Relaxed structures from a DFT study of C at the Σ9 (221)[1-10] symmetric tilt grain boundary in fcc Rh

They can include metastable forms and reference structures, such as a clean host or a free molecule. Learned potentials proposed many of the starting structures, and made any amorphous part.

A periodic cell (CRh152), relaxed in r2SCAN with the first 24 atoms held:
153
Lattice="5.3749 8.0623 0 -5.3749 8.0623 0 0 0 24.6096" pbc="T T T"
Rh 0.672 2.05 0.546
Rh -2.016 10.112 0.546
Rh 0.672 10.112 0.546
Rh 3.359 10.112 0.546
Rh -0.672 4.211 1.101
Rh 2.016 4.21 1.101
Rh -0.672 12.273 1.101
Rh 2.016 12.273 1.101
Rh -2.016 6.545 1.684
Rh 0.672 6.545 1.684
Rh 3.359 6.545 1.684
Rh 0.672 14.607 1.684
Rh -0.672 2.514 22.925
Rh -3.359 10.576 22.925
Rh -0.672 10.576 22.925
Rh 2.016 10.576 22.925
Rh -4.703 8.241 23.508
Rh -2.016 8.241 23.508
Rh 0.672 8.241 23.508
Rh 3.359 8.241 23.508
Rh -3.359 6.081 24.064
Rh -0.672 6.081 24.064
Rh 2.016 6.081 24.064
Rh -0.672 14.143 24.064
Rh -3.36 8.728 2.361
Rh -0.672 8.728 2.362
Rh 2.014 8.728 2.363
Rh 4.702 8.728 2.361
Rh 0.671 2.918 3.007
Rh -2.016 10.979 3.008
Rh 0.671 10.979 3.008
Rh 3.359 10.979 3.008
Rh -3.36 5.161 3.603
Rh -0.673 5.163 3.603
Rh 2.015 5.162 3.603
Rh -0.672 13.223 3.603
Rh -4.704 7.379 4.238
Rh -2.017 7.382 4.239
Rh 0.67 7.385 4.241
Rh 3.358 7.382 4.239
Rh -0.674 1.559 4.886
Rh -3.359 9.622 4.885
Rh -0.674 9.625 4.896
Rh 2.015 9.625 4.896
Rh -2.016 3.819 5.513
Rh 0.672 3.819 5.506
Rh -2.014 11.882 5.513
Rh 0.672 11.882 5.512
Rh -3.359 6.033 6.147
Rh -0.674 6.041 6.142
Rh 2.017 6.041 6.142
Rh -0.672 14.096 6.146
Rh -4.704 8.254 6.767
Rh -2.02 8.266 6.769
Rh 0.67 8.265 6.775
Rh 3.361 8.266 6.769
Rh -0.662 2.45 7.382
Rh -3.368 10.512 7.382
Rh -0.673 10.52 7.393
Rh 2.017 10.52 7.393
Rh 0.672 4.699 8.012
Rh -2.01 4.691 8.058
Rh -2.02 12.754 8.056
Rh 0.672 12.75 8.053
Rh -3.358 6.91 8.672
Rh -0.678 6.923 8.668
Rh 2.021 6.923 8.668
Rh -0.674 14.972 8.672
Rh 0.671 1.067 9.254
Rh -2.019 9.172 9.283
Rh 0.671 9.167 9.279
Rh 3.363 9.173 9.282
Rh -0.712 3.341 9.947
Rh 2.056 3.342 9.945
Rh -0.665 11.415 9.946
Rh 2.007 11.414 9.946
Rh -2.043 5.554 10.624
Rh 0.671 5.616 10.599
Rh 3.385 5.553 10.624
Rh 0.671 13.592 10.63
Rh -3.343 7.845 11.159
Rh 4.686 7.845 11.158
Rh -0.67 7.875 11.177
Rh 2.014 7.875 11.176
C 0.673 3.789 11.347
Rh 0.67 1.847 11.823
Rh -1.999 10.004 11.784
Rh 0.671 10.031 11.768
Rh 3.339 10.003 11.784
Rh -3.368 6.028 12.864
Rh -0.702 6.067 12.872
Rh 2.04 6.067 12.872
Rh -0.669 14.091 12.864
Rh -2.028 3.865 13.412
Rh 0.67 3.882 13.368
Rh -2.007 11.927 13.411
Rh 0.67 11.923 13.407
Rh -0.688 1.54 14.03
Rh -3.353 9.601 14.03
Rh -0.671 9.598 14.013
Rh 2.006 9.598 14.014
Rh -4.705 7.409 14.683
Rh -2.02 7.407 14.684
Rh 0.67 7.404 14.687
Rh 3.36 7.407 14.684
Rh -3.361 5.155 15.329
Rh -0.671 5.156 15.325
Rh 2.012 5.155 15.325
Rh -0.672 13.217 15.329
Rh 0.67 2.911 15.935
Rh -2.019 10.975 15.93
Rh 0.67 10.974 15.93
Rh 3.359 10.976 15.93
Rh -3.361 8.747 16.562
Rh -0.674 8.746 16.563
Rh 2.016 8.746 16.563
Rh 4.703 8.747 16.562
Rh -2.017 6.503 17.222
Rh 0.671 6.5 17.216
Rh 3.359 6.502 17.221
Rh 0.671 14.565 17.218
Rh -0.675 4.241 17.834
Rh 2.013 4.241 17.834
Rh -0.675 12.305 17.835
Rh 2.013 12.305 17.835
Rh 0.67 2.021 18.482
Rh -2.018 10.085 18.467
Rh 0.67 10.084 18.466
Rh 3.358 10.085 18.467
Rh -3.359 7.863 19.098
Rh -0.672 7.865 19.098
Rh 2.015 7.864 19.098
Rh 4.702 7.863 19.098
Rh -2.017 5.605 19.714
Rh 0.67 5.604 19.711
Rh 3.357 5.605 19.714
Rh 0.67 13.667 19.713
Rh -0.675 3.366 20.372
Rh 2.014 3.365 20.373
Rh -0.674 11.427 20.371
Rh 2.013 11.427 20.371
Rh 0.67 1.137 21.001
Rh -2.016 9.201 21.003
Rh 0.671 9.201 21.002
Rh 3.357 9.201 21.003
Rh -3.361 6.953 21.603
Rh -0.673 6.953 21.601
Rh 2.014 6.953 21.601
Rh -0.673 15.015 21.603
Rh -2.017 4.701 22.25
Rh -2.017 12.764 22.25
Rh 0.67 12.763 22.25
Rh 0.67 4.702 22.25

A periodic cell (CRh152), relaxed in r2SCAN with the first 24 atoms held:
153
Lattice="5.3749 8.0623 0 -5.3749 8.0623 0 0 0 24.6096" pbc="T T T"
Rh 0.672 2.05 0.546
Rh -2.016 10.112 0.546
Rh 0.672 10.112 0.546
Rh 3.359 10.112 0.546
Rh -0.672 4.211 1.101
Rh 2.016 4.21 1.101
Rh -0.672 12.273 1.101
Rh 2.016 12.273 1.101
Rh -2.016 6.545 1.684
Rh 0.672 6.545 1.684
Rh 3.359 6.545 1.684
Rh 0.672 14.607 1.684
Rh -0.672 2.514 22.925
Rh -3.359 10.576 22.925
Rh -0.672 10.576 22.925
Rh 2.016 10.576 22.925
Rh -4.703 8.241 23.508
Rh -2.016 8.241 23.508
Rh 0.672 8.241 23.508
Rh 3.359 8.241 23.508
Rh -3.359 6.081 24.064
Rh -0.672 6.081 24.064
Rh 2.016 6.081 24.064
Rh -0.672 14.143 24.064
Rh -3.36 8.727 2.365
Rh -0.672 8.725 2.361
Rh 2.015 8.726 2.364
Rh 4.701 8.725 2.362
Rh 0.672 2.916 3.009
Rh -2.016 10.978 3.009
Rh 0.671 10.977 3.009
Rh 3.359 10.977 3.009
Rh -3.36 5.158 3.604
Rh -0.671 5.159 3.604
Rh 2.015 5.16 3.607
Rh -0.673 13.221 3.604
Rh -4.707 7.376 4.24
Rh -2.015 7.376 4.241
Rh 0.671 7.38 4.244
Rh 3.357 7.38 4.244
Rh -0.673 1.558 4.895
Rh -3.36 9.614 4.883
Rh -0.673 9.62 4.895
Rh 2.014 9.62 4.898
Rh -2.014 3.816 5.512
Rh 0.674 3.815 5.515
Rh -2.017 11.877 5.516
Rh 0.671 11.879 5.512
Rh -3.36 6.032 6.146
Rh 2.015 6.032 6.149
Rh -0.674 14.093 6.15
Rh -0.671 6.03 6.15
Rh -4.701 8.257 6.768
Rh -2.02 8.257 6.768
Rh 0.67 8.254 6.778
Rh 3.359 8.254 6.778
Rh -0.669 2.451 7.389
Rh -3.359 10.507 7.386
Rh -0.674 10.513 7.39
Rh 2.016 10.516 7.39
Rh -2.013 4.686 8.054
Rh 0.674 4.677 8.057
Rh -2.018 12.74 8.056
Rh 0.67 12.748 8.053
Rh -3.36 6.904 8.677
Rh -0.676 6.908 8.673
Rh 2.016 6.915 8.677
Rh -0.669 14.97 8.674
Rh 0.675 1.097 9.268
Rh -2.018 9.159 9.268
Rh 0.668 9.163 9.275
Rh 3.363 9.164 9.275
Rh -0.693 3.329 9.928
Rh -0.652 11.392 9.928
Rh 2.015 11.409 9.939
Rh 2.015 3.335 10.03
Rh -2.014 5.519 10.63
Rh 0.654 5.538 10.629
Rh 3.375 5.535 10.631
Rh 0.669 13.581 10.629
Rh -3.36 7.84 11.158
Rh -0.662 7.851 11.161
Rh 2.015 7.919 11.163
Rh 4.692 7.851 11.16
Rh 0.648 1.884 11.766
C 2.011 4.355 11.832
Rh -1.995 9.947 11.766
Rh 0.666 10.028 11.767
Rh 3.362 10.028 11.766
Rh -3.362 6.037 12.86
Rh -0.709 6.07 12.876
Rh 2.014 6.161 12.875
Rh -0.639 14.133 12.876
Rh 0.665 3.866 13.337
Rh -2.013 11.93 13.336
Rh -2.013 3.872 13.397
Rh 0.666 11.935 13.396
Rh -0.677 1.552 14.01
Rh -3.364 9.6 14.009
Rh -0.675 9.614 14.009
Rh 2.011 9.604 14.003
Rh -4.7 7.419 14.688
Rh -2.021 7.42 14.688
Rh 0.657 7.42 14.696
Rh 3.371 7.42 14.696
Rh -3.36 5.158 15.323
Rh -0.663 5.158 15.317
Rh 2.014 5.173 15.345
Rh -0.684 13.221 15.318
Rh 0.675 2.923 15.921
Rh -2.022 10.985 15.921
Rh 0.669 10.983 15.923
Rh 3.359 10.983 15.924
Rh -3.36 8.758 16.56
Rh -0.678 8.76 16.564
Rh 2.015 8.76 16.563
Rh 4.708 8.76 16.564
Rh -2.018 6.509 17.218
Rh 0.668 6.511 17.219
Rh 3.361 6.511 17.218
Rh 0.673 14.571 17.218
Rh -0.674 4.249 17.829
Rh 2.013 4.248 17.832
Rh -0.674 12.311 17.829
Rh 2.013 12.312 17.831
Rh 0.671 2.031 18.47
Rh -2.018 10.093 18.47
Rh 0.67 10.093 18.464
Rh 3.359 10.092 18.464
Rh -3.359 7.868 19.095
Rh -0.672 7.87 19.096
Rh 2.015 7.871 19.097
Rh 4.702 7.87 19.096
Rh -2.017 5.608 19.711
Rh 0.67 5.609 19.711
Rh 3.357 5.61 19.711
Rh 0.67 13.67 19.711
Rh -0.674 3.37 20.37
Rh 2.013 3.371 20.371
Rh -0.674 11.432 20.37
Rh 2.014 11.431 20.37
Rh 0.67 1.143 21
Rh -2.017 9.205 21
Rh 0.671 9.204 21.001
Rh 3.358 9.204 21.001
Rh -3.361 6.956 21.6
Rh -0.674 6.956 21.599
Rh 2.014 6.955 21.599
Rh -0.673 15.018 21.6
Rh -2.017 4.703 22.249
Rh 0.67 4.704 22.25
Rh -2.017 12.766 22.25
Rh 0.67 12.766 22.249

A periodic cell (CRh152), relaxed in r2SCAN with the first 24 atoms held:
153
Lattice="5.3749 8.0623 0 -5.3749 8.0623 0 0 0 24.6096" pbc="T T T"
Rh 0.672 2.05 0.546
Rh -2.016 10.112 0.546
Rh 0.672 10.112 0.546
Rh 3.359 10.112 0.546
Rh -0.672 4.211 1.101
Rh 2.016 4.21 1.101
Rh -0.672 12.273 1.101
Rh 2.016 12.273 1.101
Rh -2.016 6.545 1.684
Rh 0.672 6.545 1.684
Rh 3.359 6.545 1.684
Rh 0.672 14.607 1.684
Rh -0.672 2.514 22.925
Rh -3.359 10.576 22.925
Rh -0.672 10.576 22.925
Rh 2.016 10.576 22.925
Rh -4.703 8.241 23.508
Rh -2.016 8.241 23.508
Rh 0.672 8.241 23.508
Rh 3.359 8.241 23.508
Rh -3.359 6.081 24.064
Rh -0.672 6.081 24.064
Rh 2.016 6.081 24.064
Rh -0.672 14.143 24.064
Rh -3.361 8.731 2.36
Rh -0.673 8.732 2.358
Rh 2.015 8.732 2.358
Rh 4.703 8.73 2.359
Rh 0.671 2.922 3.007
Rh -2.017 10.985 3.007
Rh 0.671 10.986 3.006
Rh 3.36 10.985 3.007
Rh -3.36 5.17 3.605
Rh -0.673 5.169 3.603
Rh 2.016 5.169 3.603
Rh -0.672 13.232 3.605
Rh -4.705 7.392 4.24
Rh -2.02 7.394 4.236
Rh 0.671 7.393 4.23
Rh 3.361 7.394 4.236
Rh -0.671 1.569 4.894
Rh -3.362 9.632 4.894
Rh -0.676 9.637 4.888
Rh 2.018 9.637 4.888
Rh -2.016 3.833 5.509
Rh 0.672 3.826 5.508
Rh -2.015 11.895 5.508
Rh 0.672 11.9 5.508
Rh -3.36 6.055 6.146
Rh -0.667 6.052 6.133
Rh 2.01 6.052 6.133
Rh -0.673 14.118 6.146
Rh 0.67 8.286 6.738
Rh -4.704 8.273 6.779
Rh -2.019 8.285 6.772
Rh 3.36 8.285 6.772
Rh -0.671 2.468 7.39
Rh -3.36 10.532 7.39
Rh -0.682 10.538 7.378
Rh 2.025 10.537 7.379
Rh -2.017 4.711 8.047
Rh 0.671 4.686 8.03
Rh -2.014 12.774 8.047
Rh 0.671 12.777 8.045
Rh 2.072 6.924 8.65
Rh -3.366 6.942 8.698
Rh -0.73 6.924 8.65
Rh -0.667 15.004 8.698
Rh 0.672 1.121 9.293
Rh -2.044 9.201 9.294
Rh 3.388 9.202 9.294
Rh 0.671 9.273 9.254
Rh -0.671 3.385 9.924
Rh 2.015 3.385 9.924
Rh -0.677 11.444 9.93
Rh 2.02 11.444 9.93
C 0.67 7.411 10.014
Rh -2.04 5.542 10.645
Rh 3.382 5.542 10.646
Rh 0.672 13.63 10.621
Rh 0.672 5.503 10.696
Rh -3.365 7.895 11.213
Rh 4.708 7.895 11.213
Rh -0.713 7.921 11.371
Rh 2.056 7.921 11.369
Rh 0.67 2.01 11.758
Rh -2.029 10.091 11.757
Rh 0.671 10.135 11.767
Rh 3.37 10.091 11.757
Rh -3.369 6.008 12.867
Rh -0.698 5.967 12.908
Rh 2.037 5.967 12.907
Rh -0.665 14.07 12.867
Rh -2.026 3.838 13.44
Rh 0.671 3.835 13.443
Rh -2.007 11.901 13.44
Rh 0.671 11.917 13.454
Rh -0.673 1.501 13.99
Rh -3.366 9.564 13.99
Rh -0.677 9.552 13.977
Rh 2.012 9.552 13.977
Rh -4.704 7.387 14.686
Rh -2.019 7.381 14.691
Rh 0.671 7.372 14.689
Rh 3.36 7.381 14.69
Rh -3.362 5.136 15.341
Rh -0.671 13.198 15.341
Rh -0.674 5.124 15.352
Rh 2.017 5.124 15.351
Rh 0.671 2.877 15.936
Rh -2.014 10.939 15.931
Rh 0.671 10.941 15.93
Rh 3.355 10.939 15.931
Rh -3.358 8.723 16.562
Rh -0.67 8.722 16.56
Rh 2.013 8.722 16.561
Rh 4.701 8.723 16.562
Rh -2.015 6.486 17.227
Rh 0.671 6.483 17.227
Rh 3.358 6.486 17.227
Rh 0.671 14.552 17.226
Rh -0.675 4.22 17.84
Rh 2.014 4.22 17.84
Rh -0.674 12.287 17.835
Rh 2.013 12.287 17.835
Rh 0.67 2.007 18.471
Rh -2.016 10.069 18.468
Rh 0.671 10.069 18.466
Rh 3.357 10.068 18.468
Rh -3.359 7.853 19.101
Rh -0.671 7.853 19.102
Rh 2.015 7.852 19.102
Rh 4.703 7.853 19.101
Rh -2.018 5.591 19.714
Rh 0.67 5.59 19.715
Rh 3.357 5.59 19.715
Rh 0.67 13.654 19.714
Rh -0.674 3.352 20.376
Rh 2.014 3.352 20.376
Rh -0.674 11.416 20.372
Rh 2.013 11.416 20.372
Rh 0.671 1.13 21.005
Rh -2.016 9.193 21.005
Rh 0.671 9.193 21.004
Rh 3.358 9.192 21.005
Rh -3.361 6.946 21.601
Rh -0.673 6.946 21.601
Rh 2.014 6.946 21.6
Rh -0.673 15.009 21.601
Rh -2.017 4.697 22.251
Rh 0.67 4.697 22.252
Rh -2.017 12.759 22.251
Rh 0.671 12.759 22.25

A periodic cell (CRh152), relaxed in r2SCAN with the first 24 atoms held:
153
Lattice="5.3749 8.0623 0 -5.3749 8.0623 0 0 0 24.6096" pbc="T T T"
Rh 0.672 2.05 0.546
Rh -2.016 10.112 0.546
Rh 0.672 10.112 0.546
Rh 3.359 10.112 0.546
Rh -0.672 4.211 1.101
Rh 2.016 4.21 1.101
Rh -0.672 12.273 1.101
Rh 2.016 12.273 1.101
Rh -2.016 6.545 1.684
Rh 0.672 6.545 1.684
Rh 3.359 6.545 1.684
Rh 0.672 14.607 1.684
Rh -0.672 2.514 22.925
Rh -3.359 10.576 22.925
Rh -0.672 10.576 22.925
Rh 2.016 10.576 22.925
Rh -4.703 8.241 23.508
Rh -2.016 8.241 23.508
Rh 0.672 8.241 23.508
Rh 3.359 8.241 23.508
Rh -3.359 6.081 24.064
Rh -0.672 6.081 24.064
Rh 2.016 6.081 24.064
Rh -0.672 14.143 24.064
Rh -3.36 8.726 2.363
Rh -0.671 8.725 2.36
Rh 2.015 8.727 2.363
Rh 4.701 8.725 2.361
Rh 0.67 2.916 3.007
Rh -2.015 10.979 3.007
Rh 0.671 10.977 3.009
Rh 3.358 10.977 3.009
Rh -3.36 5.159 3.603
Rh -0.672 5.16 3.603
Rh 2.015 5.159 3.606
Rh -0.673 13.222 3.604
Rh -4.707 7.377 4.239
Rh -2.015 7.377 4.239
Rh 0.671 7.381 4.242
Rh 3.358 7.381 4.242
Rh -0.671 1.558 4.894
Rh -3.36 9.614 4.873
Rh -0.674 9.621 4.894
Rh 2.015 9.621 4.897
Rh -2.015 3.817 5.512
Rh 0.674 3.814 5.512
Rh -2.017 11.876 5.512
Rh 0.671 11.88 5.512
Rh -3.36 6.032 6.145
Rh -0.671 6.033 6.146
Rh 2.015 6.034 6.145
Rh -0.674 14.095 6.146
Rh -4.704 8.255 6.771
Rh -2.017 8.255 6.771
Rh 0.671 8.257 6.774
Rh 3.358 8.258 6.775
Rh -0.669 2.453 7.389
Rh -3.359 10.501 7.376
Rh -0.673 10.515 7.39
Rh 2.016 10.515 7.391
Rh -2.015 4.686 8.051
Rh 0.676 4.679 8.052
Rh -2.018 12.742 8.052
Rh 0.673 12.749 8.051
Rh -3.359 6.905 8.672
Rh -0.672 6.909 8.675
Rh 2.016 6.913 8.677
Rh -0.672 14.972 8.676
Rh 0.67 1.089 9.262
Rh -2.013 9.15 9.262
Rh 0.67 9.164 9.278
Rh 3.361 9.164 9.279
Rh -0.696 3.347 9.923
Rh -0.647 11.41 9.923
Rh 2.016 11.408 9.944
Rh 2.016 3.379 9.974
Rh -2.018 5.527 10.629
Rh 0.658 5.565 10.604
Rh 3.373 5.566 10.605
Rh 0.673 13.589 10.629
Rh -3.359 7.822 11.149
Rh -0.655 7.842 11.157
Rh 4.688 7.843 11.158
Rh 2.016 7.895 11.174
Rh 0.653 1.905 11.77
Rh -1.999 9.967 11.77
Rh 0.659 10.025 11.762
Rh 3.37 10.024 11.763
C 2.014 3.479 11.952
Rh -3.362 6.025 12.862
Rh -0.683 6.046 12.863
Rh 2.013 6.1 12.862
Rh -0.666 14.109 12.863
Rh -2.009 3.867 13.404
Rh 0.661 3.873 13.396
Rh -2.011 11.937 13.395
Rh 0.66 11.93 13.403
Rh -0.681 1.536 14.013
Rh -3.364 9.587 14.045
Rh -0.671 9.598 14.013
Rh 2.011 9.607 13.996
Rh -4.703 7.409 14.683
Rh -2.019 7.41 14.683
Rh 0.666 7.416 14.682
Rh 3.36 7.416 14.682
Rh -3.361 5.155 15.326
Rh -0.671 5.168 15.329
Rh 2.014 5.182 15.345
Rh -0.677 13.231 15.33
Rh 0.67 2.918 15.939
Rh -2.017 10.981 15.939
Rh 0.669 10.979 15.924
Rh 3.359 10.98 15.924
Rh -3.36 8.75 16.566
Rh -0.674 8.751 16.562
Rh 2.014 8.754 16.558
Rh 4.702 8.751 16.563
Rh -2.022 6.511 17.227
Rh 0.667 6.51 17.219
Rh 3.361 6.509 17.219
Rh 0.676 14.573 17.226
Rh -0.676 4.248 17.832
Rh 2.013 4.248 17.836
Rh -0.674 12.31 17.832
Rh 2.013 12.31 17.832
Rh 0.67 2.027 18.471
Rh -2.017 10.09 18.471
Rh 0.67 10.09 18.464
Rh 3.358 10.09 18.464
Rh -3.36 7.868 19.101
Rh -0.671 7.87 19.099
Rh 2.015 7.871 19.096
Rh 4.702 7.869 19.099
Rh -2.018 5.608 19.715
Rh 0.669 5.609 19.712
Rh 3.358 5.609 19.712
Rh 0.67 13.67 19.715
Rh -0.675 3.368 20.37
Rh 2.013 3.369 20.372
Rh -0.674 11.43 20.37
Rh 2.013 11.43 20.37
Rh 0.67 1.142 21.002
Rh -2.017 9.204 21.002
Rh 0.671 9.204 21.001
Rh 3.358 9.204 21.001
Rh -3.361 6.956 21.604
Rh -0.674 6.955 21.601
Rh 2.014 6.955 21.599
Rh -0.673 15.018 21.601
Rh -2.018 4.703 22.249
Rh 0.67 4.703 22.249
Rh -2.017 12.766 22.249
Rh 0.671 12.765 22.249

A periodic cell (CRh152), relaxed in r2SCAN with the first 24 atoms held:
153
Lattice="5.3749 8.0623 0 -5.3749 8.0623 0 0 0 24.6096" pbc="T T T"
Rh 0.672 2.05 0.546
Rh -2.016 10.112 0.546
Rh 0.672 10.112 0.546
Rh 3.359 10.112 0.546
Rh -0.672 4.211 1.101
Rh 2.016 4.21 1.101
Rh -0.672 12.273 1.101
Rh 2.016 12.273 1.101
Rh -2.016 6.545 1.684
Rh 0.672 6.545 1.684
Rh 3.359 6.545 1.684
Rh 0.672 14.607 1.684
Rh -0.672 2.514 22.925
Rh -3.359 10.576 22.925
Rh -0.672 10.576 22.925
Rh 2.016 10.576 22.925
Rh -4.703 8.241 23.508
Rh -2.016 8.241 23.508
Rh 0.672 8.241 23.508
Rh 3.359 8.241 23.508
Rh -3.359 6.081 24.064
Rh -0.672 6.081 24.064
Rh 2.016 6.081 24.064
Rh -0.672 14.143 24.064
Rh -3.359 8.729 2.359
Rh -0.672 8.73 2.364
Rh 2.014 8.729 2.364
Rh 4.701 8.729 2.359
Rh 0.671 2.917 3
Rh -2.013 10.981 3.006
Rh 0.671 10.979 3.01
Rh 3.355 10.981 3.006
Rh -3.361 5.162 3.605
Rh -0.675 5.169 3.6
Rh 2.018 5.168 3.6
Rh -0.671 13.224 3.605
Rh -4.705 7.379 4.235
Rh -2.015 7.387 4.239
Rh 0.67 7.393 4.241
Rh 3.356 7.387 4.239
Rh -0.669 1.558 4.881
Rh -3.365 9.62 4.881
Rh -0.672 9.63 4.901
Rh 2.013 9.63 4.902
Rh -2.019 3.832 5.511
Rh 0.672 3.835 5.473
Rh -2.012 11.895 5.511
Rh 0.672 11.886 5.515
Rh -3.36 6.042 6.145
Rh -0.679 6.049 6.139
Rh 2.02 6.048 6.139
Rh -0.672 14.104 6.146
Rh -4.705 8.236 6.759
Rh -2.016 8.263 6.782
Rh 0.67 8.267 6.783
Rh 3.357 8.263 6.782
Rh -0.734 2.443 7.347
Rh -3.299 10.506 7.346
Rh -0.663 10.527 7.407
Rh 2.007 10.527 7.408
Rh 0.672 4.792 8.035
Rh -2.048 4.724 8.059
Rh -1.982 12.787 8.058
Rh 0.672 12.765 8.065
C 0.671 2.924 8.716
Rh -3.356 6.933 8.689
Rh -0.68 6.939 8.701
Rh 2.022 6.939 8.701
Rh -0.675 14.994 8.69
Rh 0.672 1.039 9.343
Rh -1.982 9.163 9.313
Rh 0.671 9.183 9.302
Rh 3.325 9.163 9.313
Rh -0.666 11.434 9.952
Rh 2.01 11.433 9.953
Rh -0.727 3.4 10.064
Rh 2.072 3.401 10.062
Rh -2.021 5.581 10.625
Rh 3.364 5.58 10.625
Rh 0.672 13.623 10.631
Rh 0.672 5.61 10.652
Rh -3.353 7.879 11.228
Rh -0.665 7.888 11.226
Rh 2.009 7.888 11.225
Rh 4.696 7.88 11.227
Rh 0.67 1.948 11.829
Rh -2.012 10.031 11.79
Rh 3.352 10.03 11.79
Rh 0.67 10.051 11.775
Rh -3.363 6.007 12.866
Rh -0.679 6.01 12.87
Rh 2.018 6.011 12.87
Rh -0.673 14.07 12.866
Rh -2.017 3.85 13.427
Rh 0.671 3.859 13.428
Rh -2.016 11.913 13.426
Rh 0.671 11.913 13.422
Rh -0.681 1.517 14.021
Rh -3.358 9.58 14.021
Rh -0.672 9.575 14.005
Rh 2.008 9.576 14.004
Rh -4.704 7.392 14.683
Rh -2.018 7.391 14.685
Rh 0.67 7.391 14.685
Rh 3.359 7.392 14.685
Rh -3.361 5.142 15.332
Rh -0.673 5.143 15.335
Rh 2.016 5.144 15.335
Rh -0.672 13.205 15.332
Rh 0.67 2.897 15.934
Rh -2.015 10.959 15.932
Rh 0.67 10.959 15.931
Rh 3.356 10.959 15.932
Rh -3.36 8.732 16.564
Rh -0.672 8.732 16.561
Rh 2.015 8.732 16.561
Rh 4.703 8.732 16.564
Rh -2.016 6.494 17.222
Rh 0.671 6.494 17.222
Rh 3.359 6.494 17.222
Rh 0.671 14.556 17.222
Rh -0.675 4.233 17.836
Rh 2.013 4.234 17.835
Rh -0.674 12.296 17.835
Rh 2.012 12.296 17.835
Rh 0.671 2.015 18.468
Rh -2.017 10.077 18.467
Rh 0.67 10.077 18.466
Rh 3.357 10.077 18.467
Rh -3.359 7.859 19.101
Rh -0.672 7.859 19.1
Rh 2.016 7.859 19.1
Rh 4.703 7.859 19.101
Rh -2.018 5.598 19.713
Rh 0.67 5.598 19.713
Rh 3.358 5.598 19.713
Rh 0.67 13.661 19.714
Rh -0.674 3.359 20.372
Rh 2.013 3.359 20.372
Rh -0.674 11.421 20.371
Rh 2.013 11.421 20.371
Rh 0.671 1.135 21.003
Rh -2.017 9.197 21.003
Rh 0.671 9.197 21.003
Rh 3.358 9.197 21.003
Rh -3.361 6.949 21.602
Rh -0.673 6.949 21.601
Rh 2.014 6.949 21.601
Rh -0.673 15.012 21.602
Rh -2.017 4.699 22.25
Rh 0.67 4.699 22.25
Rh -2.017 12.761 22.25
Rh 0.67 12.761 22.249
